Relaxed structures from a DFT study of BuSH adsorbed on 4H-SiC(0001), with one OH on each top Si atom

They can include metastable forms and reference structures, such as a clean host or a free molecule. Learned potentials proposed many of the starting structures, and made any amorphous part.

A slab (C52H34O12SSi48), relaxed in r2SCAN+rVV10 with the first 36 atoms held:
147
Lattice="10.6518 0 0 -5.3259 9.2248 0 0 0 32" pbc="T T F"
H 0 0 5
H 5.326 0 5
H 2.663 1.538 5
H 7.989 1.538 5
H 0 3.075 5
H 5.326 3.075 5
H -2.663 4.613 5
H 2.663 4.613 5
H 0 6.15 5
H 5.326 6.15 5
H -2.663 7.688 5
H 2.663 7.688 5
C 0 0 6.098
C 5.326 0 6.098
C 2.663 1.537 6.098
C 7.989 1.537 6.098
C 0 3.075 6.098
C 5.326 3.075 6.098
C -2.663 4.612 6.098
C 2.663 4.612 6.098
C 0 6.15 6.098
C 5.326 6.15 6.098
C -2.663 7.687 6.098
C 2.663 7.687 6.098
Si 3.551 0 6.729
Si 8.877 0 6.729
Si 0.888 1.537 6.729
Si 6.213 1.537 6.729
Si -1.775 3.075 6.729
Si 3.551 3.075 6.729
Si 0.888 4.612 6.729
Si 6.213 4.612 6.729
Si -1.775 6.15 6.729
Si 3.551 6.15 6.729
Si -4.438 7.687 6.729
Si 0.888 7.687 6.729
C 3.551 0.001 8.616
C 8.877 0.001 8.617
C 0.887 1.536 8.617
C 6.214 1.536 8.617
C -1.775 3.076 8.617
C 3.551 3.076 8.617
C 0.887 4.611 8.617
C 6.214 4.611 8.617
C -1.775 6.151 8.617
C 3.551 6.151 8.616
C -4.439 7.686 8.617
C 0.888 7.685 8.617
Si 2.663 1.539 9.246
Si 7.989 1.539 9.247
Si 0 3.073 9.247
Si 5.326 3.073 9.246
Si -2.663 4.614 9.246
Si 2.663 4.614 9.246
Si 0 6.147 9.247
Si 5.325 6.148 9.246
Si -2.663 7.689 9.245
Si 2.663 7.688 9.246
Si 0 9.223 9.245
Si 5.325 9.223 9.247
C 2.663 1.541 11.128
C 7.989 1.542 11.13
C 0 3.07 11.131
C 5.326 3.07 11.128
C -2.663 4.616 11.13
C 2.663 4.617 11.128
C -0.001 6.144 11.131
C 5.325 6.146 11.129
C -2.664 7.692 11.128
C 2.663 7.691 11.129
C 0 9.22 11.127
C 5.325 9.221 11.132
Si 1.775 0.007 11.764
Si 7.101 0.005 11.762
Si 4.438 1.531 11.762
Si 9.764 1.532 11.77
Si 1.776 3.081 11.764
Si 7.1 3.081 11.764
Si -0.888 4.604 11.767
Si 4.438 4.606 11.763
Si -3.551 6.157 11.761
Si 1.775 6.155 11.764
Si -0.889 7.682 11.762
Si 4.438 7.681 11.766
C 1.78 0.017 13.656
C 7.106 0.014 13.651
C 4.444 1.52 13.653
C 9.768 1.522 13.666
C 1.782 3.091 13.653
C 7.105 3.091 13.655
C -0.884 4.593 13.662
C 4.444 4.596 13.654
C -3.546 6.167 13.651
C 1.78 6.166 13.656
C -0.884 7.672 13.654
C 4.443 7.671 13.659
Si 2.677 1.557 14.264
Si 7.996 1.554 14.267
Si 0.016 3.054 14.276
Si 5.337 3.055 14.265
Si -2.655 4.631 14.26
Si 2.676 4.631 14.263
Si 0.011 6.133 14.258
Si 5.338 6.13 14.262
Si -2.653 7.707 14.262
Si 2.673 7.707 14.267
Si -5.314 9.206 14.27
Si 0.013 9.206 14.262
O 2.789 1.632 15.912
O 8.073 1.613 15.912
O 0.186 2.999 15.916
O 5.434 2.978 15.913
O -2.583 4.729 15.913
O 2.79 4.715 15.911
O 0.106 6.07 15.908
O 5.453 6.05 15.911
O -2.558 7.778 15.912
O 2.77 7.782 15.915
O -5.195 9.135 15.916
O 0.128 9.139 15.911
H 7.247 1.921 16.317
H 1.992 2.002 16.325
H 4.63 2.618 16.321
H 1.994 5.081 16.326
H 7.261 5.122 16.286
H 4.657 5.687 16.329
H -0.716 5.757 16.318
H -3.36 8.147 16.316
H 1.981 8.175 16.32
H -0.673 8.807 16.344
H 4.65 8.819 16.351
H -0.548 2.665 16.456
H 8.503 3.567 17.789
H 0.285 4.642 18.098
H -1.822 6.054 18.196
H 0.418 7.163 18.225
H -1.684 8.575 18.341
S -1.448 3.164 18.865
C -0.386 4.643 18.96
C -1.151 5.954 19.058
C -0.225 7.166 19.112
H 5 0.115 19.174
C -0.996 8.478 19.186
H 0.228 4.487 19.85
H -1.797 5.932 19.942
H 0.441 7.079 19.978
H -1.595 8.532 20.097

A slab (C52H34O12SSi48), relaxed in r2SCAN+rVV10 with the first 36 atoms held:
147
Lattice="10.6518 0 0 -5.3259 9.2248 0 0 0 32" pbc="T T F"
H 0 0 5
H 5.326 0 5
H 2.663 1.538 5
H 7.989 1.538 5
H 0 3.075 5
H 5.326 3.075 5
H -2.663 4.613 5
H 2.663 4.613 5
H 0 6.15 5
H 5.326 6.15 5
H -2.663 7.688 5
H 2.663 7.688 5
C 0 0 6.098
C 5.326 0 6.098
C 2.663 1.537 6.098
C 7.989 1.537 6.098
C 0 3.075 6.098
C 5.326 3.075 6.098
C -2.663 4.612 6.098
C 2.663 4.612 6.098
C 0 6.15 6.098
C 5.326 6.15 6.098
C -2.663 7.687 6.098
C 2.663 7.687 6.098
Si 3.551 0 6.729
Si 8.877 0 6.729
Si 0.888 1.537 6.729
Si 6.213 1.537 6.729
Si -1.775 3.075 6.729
Si 3.551 3.075 6.729
Si 0.888 4.612 6.729
Si 6.213 4.612 6.729
Si -1.775 6.15 6.729
Si 3.551 6.15 6.729
Si -4.438 7.687 6.729
Si 0.888 7.687 6.729
C 3.551 0.001 8.617
C 8.877 0.001 8.616
C 0.888 1.537 8.617
C 6.214 1.536 8.617
C -1.775 3.076 8.617
C 3.551 3.076 8.616
C 0.888 4.611 8.617
C 6.214 4.611 8.617
C -1.775 6.151 8.617
C 3.551 6.151 8.617
C -4.438 7.686 8.617
C 0.888 7.686 8.617
Si 2.663 1.539 9.246
Si 7.989 1.538 9.245
Si 0 3.074 9.248
Si 5.326 3.073 9.245
Si -2.662 4.614 9.247
Si 2.663 4.613 9.246
Si 0 6.148 9.247
Si 5.326 6.148 9.245
Si -2.663 7.689 9.247
Si 2.663 7.689 9.245
Si -5.325 9.223 9.246
Si 0 9.223 9.246
C 2.662 1.542 11.13
C 7.99 1.54 11.127
C 0 3.072 11.133
C 5.326 3.07 11.127
C -2.662 4.617 11.131
C 2.663 4.616 11.128
C 0 6.145 11.132
C 5.326 6.146 11.128
C -2.662 7.692 11.13
C 2.663 7.691 11.128
C 0 9.22 11.13
C 5.327 9.221 11.129
Si 1.776 0.006 11.766
Si 7.101 0.005 11.764
Si 4.438 1.531 11.763
Si 9.765 1.531 11.764
Si 1.775 3.082 11.767
Si 7.101 3.079 11.76
Si -0.887 4.608 11.771
Si 4.439 4.606 11.761
Si -3.551 6.156 11.763
Si 1.777 6.155 11.763
Si -0.887 7.681 11.767
Si 4.439 7.681 11.762
C 7.107 3.087 13.646
C 1.782 0.017 13.659
C 7.106 0.014 13.656
C 4.443 1.522 13.653
C 9.77 1.521 13.656
C 1.78 3.092 13.66
C -0.881 4.6 13.67
C 4.445 4.596 13.652
C -3.546 6.166 13.654
C 1.783 6.165 13.651
C -0.883 7.672 13.66
C 4.444 7.672 13.653
Si 2.676 1.558 14.267
Si 8 1.555 14.26
Si 0.011 3.056 14.272
Si 5.34 3.056 14.257
Si -2.656 4.627 14.262
Si 2.677 4.633 14.265
Si 0.017 6.137 14.273
Si 5.338 6.132 14.26
Si -2.651 7.705 14.267
Si 2.676 7.704 14.263
Si -5.314 9.205 14.265
Si 0.011 9.209 14.268
O 2.785 1.633 15.916
O 8.105 1.627 15.91
O 0.099 2.96 15.923
O 5.444 2.985 15.905
O -2.608 4.681 15.907
O 2.783 4.712 15.914
O 0.205 6.108 15.91
O 5.432 6.058 15.912
O -2.543 7.774 15.916
O 2.797 7.779 15.91
O -5.216 9.129 15.914
O 0.114 9.154 15.917
H 1.99 2 16.332
H 7.298 1.978 16.319
H -0.676 2.515 16.302
H 4.642 2.629 16.321
H 7.221 5.029 16.284
H 1.995 5.111 16.32
H 4.616 5.715 16.312
H -3.34 8.137 16.333
H 1.987 8.095 16.338
H -0.692 8.821 16.34
H 4.637 8.754 16.319
H -0.569 5.992 16.485
H -1.031 4.357 17.875
H 7.449 3.301 18.2
H 5.24 4.414 18.213
H -3.311 5.842 18.212
H 5.348 1.878 18.371
S -1.086 5.218 18.907
C -2.904 5.249 19.035
H 3.899 2.547 19.13
C 5.599 3.904 19.113
C 7.124 3.863 19.082
C 4.988 2.51 19.188
H 7.507 3.323 19.954
H 5.264 4.503 19.966
H -3.108 5.798 19.957
H 5.256 2.014 20.124

A slab (C52H34O12SSi48), relaxed in r2SCAN+rVV10 with the first 36 atoms held:
147
Lattice="10.6518 0 0 -5.3259 9.2248 0 0 0 32" pbc="T T F"
H 0 0 5
H 5.326 0 5
H 2.663 1.538 5
H 7.989 1.538 5
H 0 3.075 5
H 5.326 3.075 5
H -2.663 4.613 5
H 2.663 4.613 5
H 0 6.15 5
H 5.326 6.15 5
H -2.663 7.688 5
H 2.663 7.688 5
C 0 0 6.098
C 5.326 0 6.098
C 2.663 1.537 6.098
C 7.989 1.537 6.098
C 0 3.075 6.098
C 5.326 3.075 6.098
C -2.663 4.612 6.098
C 2.663 4.612 6.098
C 0 6.15 6.098
C 5.326 6.15 6.098
C -2.663 7.687 6.098
C 2.663 7.687 6.098
Si 3.551 0 6.729
Si 8.877 0 6.729
Si 0.888 1.537 6.729
Si 6.213 1.537 6.729
Si -1.775 3.075 6.729
Si 3.551 3.075 6.729
Si 0.888 4.612 6.729
Si 6.213 4.612 6.729
Si -1.775 6.15 6.729
Si 3.551 6.15 6.729
Si -4.438 7.687 6.729
Si 0.888 7.687 6.729
C 3.551 0.001 8.617
C 8.877 0.001 8.617
C 0.888 1.536 8.617
C 6.213 1.536 8.617
C -1.775 3.076 8.617
C 3.551 3.076 8.617
C 0.888 4.611 8.617
C 6.214 4.611 8.617
C -1.775 6.15 8.617
C 3.551 6.151 8.617
C -4.438 7.685 8.617
C 0.888 7.685 8.617
Si 2.663 1.538 9.246
Si 7.989 1.539 9.246
Si 0 3.073 9.246
Si 5.326 3.073 9.247
Si -2.663 4.613 9.247
Si 2.663 4.614 9.246
Si 0 6.148 9.247
Si 5.326 6.147 9.246
Si -2.663 7.688 9.246
Si 2.663 7.688 9.246
Si 0 9.222 9.246
Si 5.326 9.222 9.246
C 2.663 1.541 11.129
C 7.989 1.541 11.129
C 0 3.07 11.129
C 5.326 3.07 11.13
C -2.663 4.616 11.13
C 2.663 4.616 11.129
C 0 6.144 11.13
C 5.326 6.144 11.129
C -2.663 7.691 11.13
C 2.663 7.691 11.129
C 0 9.219 11.13
C 5.326 9.219 11.128
Si 1.775 0.006 11.764
Si 7.101 0.005 11.764
Si 4.439 1.53 11.765
Si 9.765 1.53 11.762
Si 1.776 3.081 11.764
Si 7.101 3.08 11.766
Si -0.888 4.605 11.765
Si 4.438 4.605 11.765
Si -3.55 6.155 11.764
Si 1.775 6.155 11.764
Si -0.888 7.68 11.766
Si 4.438 7.679 11.764
C 1.78 0.016 13.656
C 7.106 0.015 13.655
C 4.444 1.519 13.656
C 9.77 1.519 13.651
C 1.782 3.091 13.655
C 7.106 3.09 13.66
C -0.883 4.594 13.659
C 4.443 4.594 13.656
C -3.545 6.166 13.656
C 1.78 6.165 13.656
C -0.883 7.669 13.658
C 4.443 7.668 13.655
Si 2.676 1.556 14.265
Si 8.001 1.554 14.262
Si 0.013 3.052 14.26
Si 5.336 3.054 14.272
Si -2.652 4.63 14.267
Si 2.675 4.631 14.265
Si 0.012 6.129 14.267
Si 5.338 6.128 14.264
Si -2.651 7.707 14.266
Si 2.675 7.705 14.265
Si 0.013 9.205 14.266
Si 5.337 9.204 14.262
O 2.783 1.628 15.912
O 8.143 1.61 15.904
O 0.107 2.963 15.909
O 5.435 2.993 15.916
O -2.565 4.724 15.919
O 2.77 4.707 15.915
O 0.121 6.051 15.915
O 5.446 6.055 15.914
O -2.549 7.782 15.915
O 2.779 7.776 15.915
O -5.221 9.118 15.913
O 0.13 9.134 15.913
H 2 2.015 16.334
H -0.679 2.544 16.296
H 4.653 2.614 16.344
H 1.98 5.101 16.318
H 7.289 5.129 16.298
H -0.683 5.704 16.333
H 4.662 5.664 16.329
H -3.346 8.149 16.328
H 1.982 8.143 16.329
H 4.642 8.711 16.306
H -0.67 8.795 16.343
H 7.358 1.888 16.405
H 7.909 3.481 18.017
H 9.177 1.121 18.081
H 0.96 1.158 18.118
H 2.256 3.313 18.307
H -0.269 3.338 18.439
C 9.123 1.694 19.01
H 3.156 1.97 19.012
S 7.566 2.642 19.011
C 0.995 1.716 19.061
C 2.253 2.574 19.113
C -0.28 2.542 19.193
H 9.014 0.979 19.828
H 1.026 0.962 19.856
H 2.319 3.117 20.058
H -0.314 3.042 20.166
